Relaxed crystal structures

Li2Ni3GeO6 (P2/m), relaxed in r2SCAN+U:
{"group": "P2/m", "cell": {"a": 5.115, "b": 2.913, "c": 7.274, "beta": 91.04}, "sites": [["Ge", "1a", 0, 0, 0], ["Ni", "1e", 0.5, 0.5, 0], ["Ni", "2n", 0.172, 0.5, 0.3499], ["Li", "2m", 0.6552, 0, 0.3698], ["O", "2n", 0.8557, 0.5, 0.1428], ["O", "1h", 0.5, 0.5, 0.5], ["O", "2m", 0.3042, 0, 0.1474], ["O", "1c", 0, 0, 0.5]]}
